Relaxed crystal structures

Ni2ZnB (C2/m), relaxed in r2SCAN:
{"group": "C2/m", "cell": {"a": 9.445, "b": 2.818, "c": 5.938, "beta": 92.86}, "sites": [["Ni", "4i", 0.0396, 0, 0.3021], ["Ni", "4i", 0.2293, 0, 0.6639], ["Zn", "4i", 0.3693, 0, 0.0328], ["B", "4i", 0.4055, 0, 0.4488]]}

TcNi6Ga (P4/mmm), relaxed in r2SCAN:
{"group": "P4/mmm", "cell": {"a": 3.558, "c": 7.099}, "sites": [["Tc", "1a", 0, 0, 0], ["Ni", "1c", 0.5, 0.5, 0], ["Ni", "1d", 0.5, 0.5, 0.5], ["Ni", "4i", 0, 0.5, 0.2489], ["Ga", "1b", 0, 0, 0.5]]}

CrNi6Sn (P4/mmm), relaxed in r2SCAN:
{"group": "P4/mmm", "cell": {"a": 3.616, "c": 7.183}, "sites": [["Cr", "1a", 0, 0, 0], ["Ni", "1c", 0.5, 0.5, 0], ["Ni", "1d", 0.5, 0.5, 0.5], ["Ni", "4i", 0, 0.5, 0.2357], ["Sn", "1b", 0, 0, 0.5]]}

TaNi9Sb2 (P4/mmm), relaxed in r2SCAN:
{"group": "P4/mmm", "cell": {"a": 3.668, "c": 11.089}, "sites": [["Ta", "1a", 0, 0, 0], ["Ni", "1c", 0.5, 0.5, 0], ["Ni", "2e", 0, 0.5, 0.5], ["Ni", "2h", 0.5, 0.5, 0.3288], ["Ni", "4i", 0, 0.5, 0.1593], ["Sb", "2g", 0, 0, 0.333]]}
